Relaxed structures: I4/mcm W5Si3(110) on Pbam Bi2Al4O9(100)

4 cells of W5Si3(110) on 3 of Bi2Al4O9(100), with [001] along [01-1]; the film is strained by +2.9% and +0.3% in the plane and −1.1% along its normal. The learned potential PET-MAD placed the film on the substrate, for up to three pairs of terminations. DFT then relaxed up to 6 Å on each side of the interface, with the rest of the substrate held and the rest of the film rigid, and the same atoms of each slab alone.

The interface (60 Al, 30 Bi, 135 O, 48 Si and 80 W atoms), relaxed in r2SCAN+rVV10:
353
Lattice="5.6766 8.1016 0 -11.3532 8.1016 0 0 0 48" pbc="T T F"
Bi 0.001 1.065 7.131
Bi -5.675 9.166 7.131
Bi 0.001 9.166 7.131
O -5.676 7.503 8.344
O 0.001 7.503 8.344
O -5.676 15.604 8.344
O -1.372 1.779 8.459
O -8.516 7.452 8.545
O -2.84 7.452 8.545
O 2.837 7.452 8.545
O -9.983 9.891 8.454
O -7.049 9.881 8.459
O -4.306 9.891 8.454
O -1.372 9.881 8.459
O 1.371 9.891 8.454
Al -2.839 2.262 9.227
Al -8.516 10.364 9.227
Al -2.839 10.364 9.227
Al -9.917 7.83 9.509
Al -7.113 7.832 9.505
Al -4.24 7.83 9.509
Al -1.436 7.832 9.505
Al 1.436 7.83 9.509
Al 4.241 7.832 9.505
O -2.839 3.84 9.849
O -8.516 11.942 9.849
O -2.839 11.942 9.849
O -8.52 9.054 10.549
O -2.843 9.054 10.549
O 2.834 9.054 10.549
O -0.001 0.478 10.582
O -5.678 8.58 10.582
O -0.001 8.58 10.582
O -7.126 6.402 10.651
O -4.228 6.399 10.65
O -1.449 6.402 10.651
O 1.448 6.399 10.65
O 4.227 6.402 10.651
O -4.228 14.501 10.65
Al -2.838 5.299 10.774
Al 2.839 5.299 10.774
Al -2.838 13.4 10.774
Bi 0 2.693 10.9
Bi -5.677 10.794 10.9
Bi 0 10.794 10.9
Bi -5.677 6.749 12.175
Bi -0.001 6.749 12.175
Bi -5.677 14.851 12.175
Al -8.516 9.42 12.32
Al -2.839 9.42 12.32
Al 2.837 9.42 12.32
O -5.676 4.592 12.362
O 0 4.592 12.362
O -2.839 4.758 12.443
O 2.838 4.758 12.443
O -5.677 12.694 12.362
O -2.839 12.86 12.443
O -1.408 2.356 12.496
O 1.406 2.356 12.498
O -7.085 10.458 12.496
O -4.27 10.458 12.498
O -1.408 10.458 12.496
O 1.406 10.458 12.498
Al -4.199 4.051 13.463
Al -1.477 4.051 13.463
Al 1.477 4.051 13.463
O -8.515 8.102 13.463
O -2.838 8.102 13.463
O 2.838 8.102 13.463
Al -7.154 12.152 13.463
Al -4.199 12.152 13.463
Al -1.477 12.152 13.463
O -7.098 5.721 14.437
O -4.256 5.721 14.437
O -1.421 5.721 14.437
O 1.421 5.721 14.437
O -7.098 13.822 14.437
O -4.256 13.822 14.437
O -2.838 3.345 14.521
O -8.515 11.447 14.521
O -2.838 11.447 14.521
O 0 3.497 14.565
Al -8.515 6.788 14.608
Al -2.838 6.788 14.608
Al 2.838 6.788 14.608
O -5.677 11.598 14.565
O 0 11.598 14.565
Bi 0 1.337 14.748
Bi -5.677 9.439 14.748
Bi 0 9.439 14.748
Bi -5.677 5.388 16.027
Bi 0 5.388 16.027
Bi -5.677 13.49 16.027
Al -2.838 2.737 16.166
O -5.677 7.547 16.21
O 0 7.547 16.21
Al -8.515 10.839 16.166
Al -2.838 10.839 16.166
O -5.677 15.649 16.21
O -1.421 1.67 16.337
O -8.515 7.396 16.254
O -2.838 7.396 16.254
O 2.838 7.396 16.254
O -9.932 9.771 16.337
O -7.098 9.771 16.337
O -4.256 9.771 16.337
O -1.421 9.771 16.337
O 1.421 9.771 16.337
O -2.838 4.051 17.311
O 2.838 4.051 17.311
Al -9.876 8.102 17.311
Al -7.154 8.102 17.311
Al -4.199 8.102 17.311
Al -1.477 8.102 17.311
Al 1.477 8.102 17.311
Al 4.199 8.102 17.311
O -2.838 12.152 17.311
O -7.098 6.432 18.285
O -4.256 6.432 18.285
O -1.421 6.432 18.285
O 1.421 6.432 18.285
O 4.256 6.432 18.285
O -4.256 14.533 18.285
O 0 0.554 18.413
O -5.677 8.656 18.413
O 0 8.656 18.413
O -8.515 8.807 18.369
O -2.838 8.807 18.369
O 2.838 8.807 18.369
Al -2.838 5.364 18.456
Al 2.838 5.364 18.456
Al -2.838 13.466 18.456
Bi 0 2.713 18.596
Bi -5.677 10.815 18.596
Bi 0 10.815 18.596
Bi -5.677 6.764 19.874
Bi 0 6.764 19.874
Bi -5.677 14.866 19.874
Al -8.515 9.415 20.014
Al -2.838 9.415 20.014
Al 2.838 9.415 20.014
O -5.677 4.605 20.057
O 0 4.605 20.057
O -2.838 4.757 20.101
O 2.838 4.757 20.101
O -5.677 12.707 20.057
O -2.838 12.858 20.101
O -1.421 2.381 20.185
O 1.421 2.381 20.185
O -7.098 10.482 20.185
O -4.256 10.482 20.185
O -1.421 10.482 20.185
O 1.421 10.482 20.185
Al -4.199 4.051 21.159
Al -1.477 4.051 21.159
Al 1.477 4.051 21.159
O -8.515 8.102 21.159
O -2.838 8.102 21.159
O 2.838 8.102 21.159
Al -7.154 12.152 21.159
Al -4.199 12.152 21.159
Al -1.477 12.152 21.159
O -7.079 5.742 22.133
O -4.274 5.729 22.105
O -1.397 5.698 22.1
O 1.38 5.701 22.074
O -8.502 11.381 22.136
O -4.273 13.859 22.133
O -2.833 3.317 22.193
O -2.844 11.424 22.163
O -7.108 13.863 22.226
O -0.002 3.465 22.285
Al -2.82 6.738 22.261
Al -8.523 6.779 22.316
Al 2.778 6.766 22.283
Bi 0.102 9.436 22.342
O -5.701 11.607 22.28
O 0.006 11.604 22.273
Bi -5.73 9.478 22.508
Bi 0 1.315 22.56
Bi 0.032 5.269 23.73
Bi -5.671 5.361 23.711
O 0.075 7.513 23.849
O -1.422 9.593 23.767
Al -2.768 10.765 23.785
Al -8.534 10.925 23.812
Bi -5.681 13.553 23.845
Al -2.806 2.792 23.863
O -2.809 7.061 24.047
O 2.632 7.235 24.028
O -4.255 9.792 24.013
O 1.452 9.832 24.025
O -1.494 1.585 24.092
O -8.472 7.096 24.137
O -5.656 7.604 24.121
O -7.189 9.749 24.074
O -9.897 9.847 24.095
O -5.493 15.766 24.151
O 2.4 4.417 24.446
O -2.486 12.224 24.708
O -2.807 4.285 24.778
Al -1.378 8.022 24.847
Al 1.418 8.3 24.959
Al -7.086 8.155 25.171
Al -4.278 8.319 25.169
Al 2.77 5.868 25.287
Al 4.373 8.172 25.253
Al -9.929 8.496 25.296
Al -2.79 13.772 25.349
Al -2.797 5.847 25.514
O 4.357 6.385 25.674
O -2.682 8.898 25.758
O -1.271 6.452 26.06
O 0.028 8.454 26.118
O -7.094 6.426 26.158
O 2.789 8.551 26.189
O -4.119 6.766 26.29
O -8.447 8.659 26.256
O -4.261 13.99 26.283
O -0.001 0.802 26.37
O 1.445 6.248 26.403
O -5.719 8.71 26.469
Bi -4.801 3.756 26.841
Bi -7.758 11.51 26.885
Bi -1.322 9.886 27.107
W -0.073 6.978 27.762
Si -7.253 6.415 27.895
Si 2.846 8.603 27.915
W -4.844 7.578 28.052
W -4.209 13.481 28.13
W -0.388 1.516 28.188
Si -0.3 4.276 28.199
W -7.171 9.029 28.159
Si -4.342 10.782 28.24
W 2.112 5.574 28.251
W -2.552 3.028 28.436
W -2.072 12.082 28.485
W 1.77 3.008 29.145
W -5.392 5.153 29.233
W -2.204 5.808 29.196
W 4.477 6.982 29.184
W -9.273 7.781 29.24
W 0.836 9.765 29.203
W -6.326 11.991 29.194
W -2.745 8.983 29.251
Si -0.705 7.75 30.318
W 1.925 7.464 30.366
Si 0.293 1.059 30.525
Si -3.589 3.793 30.538
Si 3.148 5.011 30.514
W 0.529 5.413 30.518
Si -4.05 7.072 30.492
W -6.636 7.504 30.539
W -5.199 9.512 30.464
Si -7.786 9.899 30.46
Si -1.087 11.072 30.514
Si -4.959 13.865 30.541
W -0.909 3.402 30.619
W 3.359 9.466 30.596
W -2.341 13.568 30.606
W -3.712 11.513 30.671
W -2.189 5.833 31.809
W 4.595 7.046 31.837
W 1.773 2.974 31.879
W -5.347 5.051 31.923
W -9.311 7.882 31.851
W -2.478 9.031 31.851
W 0.664 9.866 31.873
W -6.427 11.884 31.908
Si -0.189 4.445 32.81
W 2.357 5.629 32.846
Si -7.3 6.487 32.819
W 0.041 7.278 32.802
Si 2.577 8.385 32.778
Si -4.508 10.412 32.807
W -0.47 1.543 32.904
W -2.786 3.212 32.872
W -4.73 7.671 32.866
W -7.054 9.289 32.858
W -1.894 11.675 32.867
W -4.215 13.368 32.917
Si -3.759 5.43 33.884
Si -2.338 7.455 33.881
Si -9.434 9.48 33.881
Si -0.921 9.481 33.884
Si -8.016 11.506 33.884
Si 0.5 11.506 33.881
Si -6.596 13.531 33.881
Si -5.178 15.557 33.884
W 0.936 3.598 34.875
W -1.357 5.235 34.873
W -6.16 5.623 34.875
W -8.453 7.261 34.873
W 3.774 7.648 34.875
W 1.481 9.286 34.873
W -3.322 9.674 34.875
W -5.615 11.312 34.873
Si -1.63 2.389 34.98
Si 1.209 6.44 34.98
Si -5.887 8.466 34.98
Si -3.049 12.516 34.98
W 0.365 0.968 35.898
W -3.622 3.814 35.899
W 3.203 5.018 35.898
W -3.893 7.044 35.898
W -0.784 7.865 35.899
W -7.879 9.89 35.899
W -1.054 11.095 35.898
W -5.041 13.941 35.899
Si 1.711 3.046 37.25
W -0.918 3.405 37.195
Si -5.385 5.072 37.25
W 0.493 5.426 37.194
Si -2.135 5.781 37.247
Si 4.549 7.097 37.25
W -6.602 7.451 37.194
W 1.92 7.455 37.195
Si -9.231 7.806 37.247
Si -2.547 9.122 37.25
W -5.176 9.481 37.195
W 3.332 9.477 37.194
Si 0.703 9.832 37.247
W -3.764 11.502 37.194
Si -6.392 11.857 37.247
W -2.338 13.531 37.195
W 0.308 1.012 38.625
W -3.569 3.772 38.62
W 3.147 5.062 38.625
W -3.949 7.088 38.625
W -0.731 7.823 38.62
W -7.826 9.848 38.62
W -1.111 11.139 38.625
W -4.988 13.899 38.62
Si -1.634 2.388 39.559
W 0.915 3.611 39.557
W -1.34 5.224 39.553
W -6.181 5.636 39.557
Si 1.205 6.439 39.559
W -8.436 7.25 39.553
W 3.753 7.661 39.557
Si -5.891 8.464 39.559
W 1.498 9.275 39.553
W -3.342 9.687 39.557
W -5.598 11.3 39.553
Si -3.053 12.515 39.559
Si -3.763 5.431 40.628
Si -2.339 7.452 40.635
Si -9.435 9.478 40.635
Si -0.924 9.482 40.628
Si -8.02 11.507 40.628
Si 0.5 11.503 40.635
Si -6.596 13.529 40.635
Si -5.182 15.558 40.628

The strained slab of I4/mcm W5Si3(110) alone (48 Si and 80 W atoms), relaxed in r2SCAN+rVV10:
128
Lattice="5.6766 8.1016 0 -11.3532 8.1016 0 0 0 25.6" pbc="T T F"
Si -0.071 4.126 6.487
Si -7.165 6.15 6.487
Si 2.767 8.177 6.487
Si -4.327 10.201 6.487
W -0.457 1.369 6.769
W -2.528 2.838 6.767
W 2.382 5.42 6.769
W 0.31 6.889 6.767
W -4.712 7.444 6.769
W -6.784 8.913 6.767
W -1.873 11.494 6.769
W -3.945 12.963 6.767
W 1.889 2.735 7.616
W -5.205 4.76 7.616
W -2.028 5.517 7.615
W 4.728 6.786 7.616
W -9.123 7.542 7.615
W -2.367 8.811 7.616
W 0.81 9.568 7.615
W -6.284 11.593 7.615
Si 0.456 0.726 8.939
Si -3.431 3.475 8.942
Si 3.294 4.776 8.939
Si -3.802 6.802 8.94
Si -0.593 7.526 8.941
Si -7.689 9.552 8.941
Si -0.964 10.853 8.94
Si -4.851 13.603 8.94
W -0.781 3.119 8.957
W 0.643 5.134 8.957
W -6.453 7.16 8.957
W 2.057 7.169 8.957
W -5.039 9.195 8.957
W 3.481 9.185 8.957
W -3.615 11.21 8.957
W -2.2 13.245 8.957
W -5.184 4.74 10.264
W -2.051 5.539 10.265
W -9.147 7.564 10.264
W -2.346 8.79 10.264
W 0.787 9.59 10.265
W -9.442 10.816 10.264
W -6.309 11.615 10.264
W -6.603 14.867 10.264
Si -0.07 4.127 11.224
Si -7.166 6.152 11.223
Si 2.768 8.178 11.223
Si -4.327 10.203 11.223
W -0.332 1.278 11.276
W -2.646 2.925 11.28
W 2.506 5.33 11.276
W 0.192 6.976 11.279
W -4.59 7.355 11.277
W -6.904 9.001 11.279
W -1.751 11.406 11.277
W -4.066 13.052 11.279
Si -3.619 5.141 12.3
Si -2.198 7.166 12.297
Si -9.294 9.191 12.297
Si -0.781 9.191 12.3
Si -7.876 11.217 12.3
Si 0.64 11.216 12.297
Si -6.456 13.242 12.297
Si -5.038 15.268 12.3
W 1.076 3.308 13.291
W -1.217 4.946 13.29
W -6.02 5.334 13.291
W -8.313 6.971 13.29
W 3.914 7.359 13.291
W 1.621 8.997 13.29
W -3.182 9.384 13.291
W -5.475 11.022 13.29
Si -1.489 2.1 13.397
Si 1.349 6.151 13.397
Si -5.747 8.176 13.397
Si -2.909 12.227 13.397
W -3.482 3.525 14.315
W -3.752 6.754 14.314
W -0.644 7.576 14.315
W -10.848 8.78 14.314
W -7.739 9.601 14.315
W -0.914 10.805 14.314
W -8.01 12.831 14.314
W -4.901 13.652 14.315
W -0.778 3.115 15.612
W 0.633 5.137 15.611
W -6.462 7.162 15.611
W 2.06 7.166 15.612
W -5.036 9.191 15.612
W 3.472 9.188 15.611
W -3.624 11.213 15.611
W -2.198 13.242 15.612
Si 1.851 2.757 15.666
Si -5.245 4.782 15.666
Si -1.995 5.492 15.663
Si 4.689 6.808 15.666
Si -9.091 7.517 15.663
Si -2.406 8.833 15.666
Si 0.844 9.542 15.663
Si -6.252 11.568 15.663
W 0.449 0.722 17.041
W -3.429 3.483 17.037
W 3.287 4.773 17.041
W -3.809 6.798 17.041
W -0.591 7.534 17.037
W -7.686 9.559 17.037
W -0.971 10.849 17.041
W -4.848 13.61 17.037
Si -1.494 2.099 17.975
W 1.055 3.321 17.973
W -1.2 4.935 17.97
W -6.04 5.347 17.973
Si 1.345 6.15 17.975
W -8.296 6.96 17.97
W 3.894 7.372 17.973
Si -5.751 8.175 17.975
W 1.638 8.986 17.97
W -3.202 9.398 17.973
W -5.457 11.011 17.97
Si -2.913 12.226 17.975
Si -3.622 5.141 19.045
Si -0.784 9.192 19.045
Si -7.88 11.218 19.045
Si -5.042 15.268 19.045
Si -2.199 7.163 19.052
Si -9.294 9.188 19.052
Si 0.64 11.214 19.052
Si -6.456 13.239 19.052

The interface (60 Al, 30 Bi, 135 O, 48 Si and 80 W atoms), relaxed in r2SCAN+rVV10:
353
Lattice="5.6766 8.1016 0 -11.3532 8.1016 0 0 0 48" pbc="T T F"
Bi 0.001 1.065 6.965
Bi -5.675 9.166 6.965
Bi 0.001 9.166 6.965
O -5.676 7.503 8.178
O 0.001 7.503 8.178
O -5.676 15.604 8.178
O -1.372 1.779 8.293
O -9.983 9.891 8.289
O -7.049 9.881 8.293
O -4.306 9.891 8.289
O -1.372 9.881 8.293
O 1.371 9.891 8.289
O -8.516 7.452 8.379
O -2.84 7.452 8.379
O 2.837 7.452 8.379
Al -2.839 2.262 9.062
Al -8.516 10.364 9.062
Al -2.839 10.364 9.062
Al -9.917 7.83 9.343
Al -7.113 7.832 9.339
Al -4.24 7.83 9.343
Al -1.436 7.832 9.339
Al 1.436 7.83 9.343
Al 4.241 7.832 9.339
O -2.839 3.84 9.683
O -8.516 11.942 9.683
O -2.839 11.942 9.683
O -0.001 0.478 10.416
O -5.678 8.58 10.416
O -0.001 8.58 10.416
O -8.52 9.054 10.383
O -2.843 9.054 10.383
O 2.834 9.054 10.383
O -7.126 6.402 10.485
O -4.228 6.399 10.484
O -1.449 6.402 10.485
O 1.448 6.399 10.484
O 4.227 6.402 10.485
O -4.228 14.501 10.484
Al -2.838 5.299 10.608
Al 2.839 5.299 10.608
Al -2.838 13.4 10.608
Bi 0 2.693 10.734
Bi -5.677 10.794 10.734
Bi 0 10.794 10.734
Bi -5.677 6.749 12.009
Bi -0.001 6.749 12.009
Bi -5.677 14.851 12.009
O -5.676 4.592 12.197
O 0 4.592 12.197
Al -8.516 9.42 12.154
Al -2.839 9.42 12.154
Al 2.837 9.42 12.154
O -5.677 12.694 12.197
O -1.408 2.356 12.33
O 1.406 2.356 12.333
O -2.839 4.758 12.277
O 2.838 4.758 12.277
O -7.085 10.458 12.33
O -4.27 10.458 12.333
O -1.408 10.458 12.33
O 1.406 10.458 12.333
O -2.839 12.86 12.277
Al -4.199 4.051 13.298
Al -1.477 4.051 13.298
Al 1.477 4.051 13.298
O -8.515 8.102 13.298
O -2.838 8.102 13.298
O 2.838 8.102 13.298
Al -7.154 12.152 13.298
Al -4.199 12.152 13.298
Al -1.477 12.152 13.298
O -7.098 5.721 14.271
O -4.256 5.721 14.271
O -1.421 5.721 14.271
O 1.421 5.721 14.271
O -7.098 13.822 14.271
O -4.256 13.822 14.271
O -2.838 3.345 14.355
O 0 3.497 14.399
Al -8.515 6.788 14.442
Al -2.838 6.788 14.442
Al 2.838 6.788 14.442
O -8.515 11.447 14.355
O -2.838 11.447 14.355
O -5.677 11.598 14.399
O 0 11.598 14.399
Bi 0 1.337 14.582
Bi -5.677 9.439 14.582
Bi 0 9.439 14.582
Bi -5.677 5.388 15.861
Bi 0 5.388 15.861
Bi -5.677 13.49 15.861
Al -2.838 2.737 16.001
O -5.677 7.547 16.044
O 0 7.547 16.044
Al -8.515 10.839 16.001
Al -2.838 10.839 16.001
O -5.677 15.649 16.044
O -8.515 7.396 16.088
O -2.838 7.396 16.088
O 2.838 7.396 16.088
O -1.421 1.67 16.172
O -9.932 9.771 16.172
O -7.098 9.771 16.172
O -4.256 9.771 16.172
O -1.421 9.771 16.172
O 1.421 9.771 16.172
O -2.838 4.051 17.145
O 2.838 4.051 17.145
Al -9.876 8.102 17.145
Al -7.154 8.102 17.145
Al -4.199 8.102 17.145
Al -1.477 8.102 17.145
Al 1.477 8.102 17.145
Al 4.199 8.102 17.145
O -2.838 12.152 17.145
O -7.098 6.432 18.119
O -4.256 6.432 18.119
O -1.421 6.432 18.119
O 1.421 6.432 18.119
O 4.256 6.432 18.119
O -4.256 14.533 18.119
O 0 0.554 18.247
O -5.677 8.656 18.247
O 0 8.656 18.247
O -8.515 8.807 18.203
O -2.838 8.807 18.203
O 2.838 8.807 18.203
Al -2.838 5.364 18.29
Al 2.838 5.364 18.29
Al -2.838 13.466 18.29
Bi 0 2.713 18.43
Bi -5.677 10.815 18.43
Bi 0 10.815 18.43
Bi -5.677 6.764 19.709
Bi 0 6.764 19.709
Bi -5.677 14.866 19.709
Al -8.515 9.415 19.848
Al -2.838 9.415 19.848
Al 2.838 9.415 19.848
O -5.677 4.605 19.892
O 0 4.605 19.892
O -2.838 4.757 19.935
O 2.838 4.757 19.935
O -5.677 12.707 19.892
O -2.838 12.858 19.935
O -1.421 2.381 20.019
O 1.421 2.381 20.019
O -7.098 10.482 20.019
O -4.256 10.482 20.019
O -1.421 10.482 20.019
O 1.421 10.482 20.019
Al -4.199 4.051 20.993
Al -1.477 4.051 20.993
Al 1.477 4.051 20.993
O -8.515 8.102 20.993
O -2.838 8.102 20.993
O 2.838 8.102 20.993
Al -7.154 12.152 20.993
Al -4.199 12.152 20.993
Al -1.477 12.152 20.993
O -7.102 5.802 21.807
O 1.408 5.766 21.823
O -1.359 5.73 21.897
O -2.835 3.322 22.007
O -4.233 5.716 21.965
O -2.833 11.44 22.027
O -7.108 13.884 22.04
O -4.266 13.851 22.026
O 0.023 3.488 22.14
Al -8.518 6.796 22.11
Al -2.802 6.757 22.071
O -8.515 11.447 22.08
O -5.69 11.636 22.112
O -0.023 11.627 22.137
Al 2.798 6.801 22.167
Bi 0.11 1.299 22.429
Bi -0.024 9.444 22.364
Bi -5.634 9.529 22.438
Bi -5.751 5.42 23.489
Bi 0.095 5.442 23.47
Al -2.672 2.686 23.621
Al -2.726 10.933 23.696
Bi -5.714 13.544 23.657
O -2.674 7.082 23.803
O 1.497 9.877 23.844
Al -8.525 10.903 23.766
O -1.41 1.487 23.893
O -8.374 7.269 23.862
O 0.04 7.665 23.881
O -1.493 9.688 23.886
O 2.491 7.027 23.97
O -9.85 9.736 24.03
O -7.106 9.818 23.99
O -4.249 10.104 24.042
O -5.614 15.735 23.978
O -5.43 7.796 24.054
O -2.046 4.107 24.433
O -2.472 12.361 24.609
O 2.668 4.224 24.746
Al -2.696 5.666 24.875
Al 1.498 8.415 24.909
Al -1.423 8.085 24.996
Al -6.963 8.253 25.019
Al -9.905 8.159 25.09
Al -2.706 13.952 25.107
Al -4.321 8.743 25.192
O -4.289 5.153 25.313
Al 4.402 8.209 25.281
Al 2.762 5.826 25.36
O 4.34 6.409 25.735
O -6.921 6.528 25.724
O -1.33 6.254 25.791
O -4.181 14.514 25.756
O -2.842 8.5 26.014
O 2.875 8.743 25.962
O -8.433 8.696 26.076
O 0.062 8.672 26.093
O -5.66 8.714 26.405
O 0.176 0.577 26.477
Bi -0.567 4.182 26.477
O 1.515 6.184 26.625
Bi -5.212 6.063 26.968
Bi -5.401 13.01 27.156
Si -8.325 8.602 27.734
Si 0.106 8.847 27.711
Si -7.087 10.77 27.815
Si -2.762 4.454 27.988
W 0.351 0.665 28.459
W 1.256 6.305 28.515
W -5.845 8.599 28.582
Si 0.819 3.477 28.746
Si 3.633 7.591 28.705
Si -3.346 9.558 28.673
Si -6.722 5.138 28.769
W -3.331 6.847 28.795
W -1.799 2.241 28.872
W -0.963 10.722 28.909
W -3.243 12.21 28.946
W -7.944 12.853 28.913
W -8.215 6.966 29.65
W -4.473 4.056 29.744
W -0.99 5.115 29.669
W 1.671 8.913 29.668
W -8.736 10.199 29.676
W -5.436 10.934 29.742
W -5.696 14.364 29.659
W -1.349 8.131 29.753
W -5.574 6.502 30.791
Si 0.423 6.883 31.032
Si -10.084 8.242 30.958
Si -6.798 8.875 31
W 0.016 2.528 31.05
Si -2.612 2.784 31.082
W 1.53 4.502 31.063
Si -2.938 6.169 31.081
W 2.988 6.503 31.094
W -4.15 8.543 31.07
W 4.356 8.551 31.086
Si -0.08 10.219 31.117
W -2.749 10.559 31.15
Si -7.167 12.253 31.11
Si -3.996 13.011 31.092
W -1.381 12.637 31.218
W -4.341 4.124 32.384
W -1.167 4.896 32.391
W -8.26 6.956 32.373
W -1.443 8.161 32.416
W 1.686 8.938 32.412
W -8.556 10.157 32.382
W -5.43 10.983 32.43
W -5.721 14.273 32.396
Si 0.822 3.49 33.316
Si -6.196 5.674 33.301
Si 3.651 7.547 33.341
Si -3.474 9.521 33.349
W -1.758 2.285 33.428
W 1.08 6.336 33.428
W -3.726 6.726 33.425
W -6.015 8.361 33.428
W -10.821 8.751 33.425
W -0.887 10.777 33.425
W -3.177 12.412 33.428
W -7.983 12.802 33.425
Si -2.744 4.505 34.415
Si -1.323 6.53 34.412
Si -8.419 8.556 34.412
Si 0.094 8.556 34.415
Si -7.001 10.582 34.415
Si 1.515 10.581 34.412
Si -5.581 12.607 34.412
Si -4.163 14.633 34.415
W -0.342 4.311 35.405
W -5.145 4.698 35.406
W -7.438 6.336 35.405
W 2.496 8.362 35.405
W -2.307 8.749 35.406
W -4.6 10.387 35.405
W -9.402 10.775 35.406
W -6.564 14.825 35.406
Si -0.614 1.465 35.512
Si 2.224 5.516 35.512
Si -4.872 7.541 35.512
Si -2.034 11.592 35.512
W -2.606 2.889 36.433
W -2.877 6.119 36.434
W 0.232 6.94 36.433
W -9.973 8.144 36.434
W -6.864 8.965 36.433
W -0.039 10.17 36.434
W -7.135 12.195 36.434
W -4.025 13.016 36.433
W 0.108 2.464 37.737
W 1.497 4.517 37.733
W -5.599 6.542 37.733
W 2.946 6.515 37.737
W -4.15 8.54 37.737
W 4.335 8.568 37.733
W -2.761 10.593 37.733
W -1.311 12.591 37.737
Si -4.374 4.131 37.76
Si -1.115 4.869 37.759
Si -8.211 6.894 37.759
Si -1.536 8.182 37.76
Si 1.724 8.92 37.759
Si -8.631 10.208 37.76
Si -5.372 10.945 37.759
Si -5.793 14.258 37.76
W -2.511 2.952 39.154
W -2.973 6.058 39.153
W 0.327 7.003 39.154
W -10.068 8.083 39.153
W -6.768 9.028 39.154
W -0.134 10.108 39.153
W -7.23 12.134 39.153
W -3.93 13.079 39.154
W -0.312 4.344 40.025
W -5.178 4.676 40.023
W -7.408 6.37 40.025
W 2.526 8.395 40.025
W -2.34 8.726 40.023
W -4.57 10.421 40.025
W -9.436 10.752 40.023
W -6.597 14.803 40.023
Si -0.619 1.457 40.129
Si 2.22 5.508 40.129
Si -4.876 7.534 40.129
Si -2.038 11.584 40.129
Si -1.33 6.533 41.03
Si -8.426 8.558 41.03
Si 1.508 10.584 41.03
Si -5.588 12.609 41.03

The strained slab of I4/mcm W5Si3(110) alone (48 Si and 80 W atoms), relaxed in r2SCAN+rVV10:
128
Lattice="5.6766 8.1016 0 -11.3532 8.1016 0 0 0 26.88" pbc="T T F"
Si -8.444 8.59 6.837
Si -7.03 10.581 6.84
Si -2.71 4.497 6.891
Si 0.151 8.483 6.883
Si 0.813 3.552 7.71
Si -6.252 5.436 7.723
Si 3.728 7.554 7.693
Si -3.425 9.446 7.71
W -1.697 2.313 7.904
W 1.17 6.346 7.914
W -3.761 6.659 7.913
W -5.999 8.329 7.862
W -10.821 8.818 7.916
W -0.81 10.632 7.889
W -8.021 12.784 7.911
W -2.952 12.203 7.985
W -8.254 6.836 8.732
W -5.331 10.967 8.737
W -4.312 3.964 8.77
W -1.092 4.989 8.771
W -1.49 8.019 8.768
W 1.775 9.025 8.766
W -8.611 10.212 8.824
W -5.73 14.245 8.802
W 0.128 2.479 10.147
W 1.588 4.463 10.147
W -5.535 6.462 10.128
W 2.943 6.549 10.127
Si -10.017 8.153 10.137
W -4.156 8.535 10.132
W 4.388 8.535 10.131
Si -6.79 8.845 10.123
W -2.706 10.521 10.144
Si -7.118 12.281 10.133
W -1.306 12.575 10.143
Si -3.943 12.928 10.116
Si -2.487 2.824 10.159
Si -2.923 6.146 10.155
Si 0.335 6.853 10.161
Si -0.087 10.18 10.163
W -8.249 6.896 11.433
W -5.405 10.963 11.436
W -5.7 14.207 11.439
W -4.287 4.068 11.461
W -1.133 4.885 11.463
W -1.448 8.12 11.46
W 1.709 8.937 11.459
W -8.522 10.139 11.485
Si 0.847 3.474 12.402
Si -6.26 5.494 12.397
Si 3.682 7.52 12.397
Si -3.437 9.521 12.398
W -1.725 2.256 12.494
W 1.114 6.306 12.494
W -3.693 6.696 12.491
W -5.982 8.332 12.494
W -10.788 8.722 12.491
W -0.854 10.747 12.491
W -3.144 12.383 12.494
W -7.95 12.773 12.491
Si -2.711 4.476 13.481
Si -1.29 6.501 13.478
Si -8.386 8.526 13.478
Si 0.128 8.527 13.481
Si -6.968 10.552 13.481
Si 1.548 10.552 13.478
Si -5.548 12.577 13.478
Si -4.13 14.603 13.481
W -0.309 4.281 14.471
W -5.112 4.669 14.472
W -7.405 6.307 14.471
W 2.529 8.332 14.471
W -2.274 8.72 14.472
W -4.566 10.357 14.471
W -9.369 10.745 14.472
W -6.531 14.796 14.472
Si -0.581 1.435 14.577
Si 2.257 5.486 14.577
Si -4.839 7.511 14.577
Si -2 11.562 14.577
W -2.573 2.859 15.499
W -2.844 6.089 15.5
W 0.265 6.91 15.499
W -9.94 8.115 15.5
W -6.83 8.936 15.499
W -0.006 10.14 15.5
W -7.102 12.165 15.5
W -3.992 12.986 15.499
W 0.141 2.434 16.803
Si -4.341 4.102 16.826
W 1.53 4.487 16.798
Si -1.082 4.839 16.825
W -5.566 6.513 16.798
W 2.979 6.485 16.803
Si -8.177 6.865 16.825
Si -1.502 8.153 16.826
W -4.116 8.511 16.803
W 4.368 8.538 16.798
Si 1.757 8.89 16.825
Si -8.598 10.178 16.826
W -2.727 10.563 16.798
Si -5.339 10.916 16.825
W -1.278 12.562 16.803
Si -5.76 14.229 16.826
W -2.478 2.922 18.22
W -2.939 6.028 18.218
W 0.36 6.973 18.22
W -10.035 8.053 18.218
W -6.735 8.998 18.22
W -0.101 10.079 18.218
W -7.197 12.104 18.218
W -3.897 13.049 18.22
W -0.279 4.315 19.091
W -5.145 4.646 19.089
W -7.375 6.34 19.091
W 2.559 8.366 19.091
W -2.307 8.697 19.089
W -4.537 10.391 19.091
W -9.402 10.722 19.089
W -6.564 14.773 19.089
Si -0.585 1.428 19.194
Si 2.253 5.479 19.194
Si -4.843 7.504 19.194
Si -2.005 11.555 19.194
Si -1.297 6.503 20.096
Si -8.393 8.529 20.096
Si 1.541 10.554 20.096
Si -5.554 12.58 20.096
